Relaxed crystal structures

CsHgBr2Cl (P4/mmm), relaxed in r2SCAN:
{"group": "P4/mmm", "cell": {"a": 5.589, "c": 5.358}, "sites": [["Cs", "1a", 0, 0, 0], ["Hg", "1d", 0.5, 0.5, 0.5], ["Br", "2e", 0, 0.5, 0.5], ["Cl", "1c", 0.5, 0.5, 0]]}

Li2Rh2C (P4/mmm), relaxed in r2SCAN:
{"group": "P4/mmm", "cell": {"a": 3.93, "c": 4.117}, "sites": [["Li", "1a", 0, 0, 0], ["Li", "1c", 0.5, 0.5, 0], ["Rh", "2e", 0, 0.5, 0.5], ["C", "1b", 0, 0, 0.5]]}

CsHgBrCl2 (P4/mmm), relaxed in r2SCAN:
{"group": "P4/mmm", "cell": {"a": 5.356, "c": 5.551}, "sites": [["Cs", "1a", 0, 0, 0], ["Hg", "1d", 0.5, 0.5, 0.5], ["Br", "1c", 0.5, 0.5, 0], ["Cl", "2e", 0, 0.5, 0.5]]}
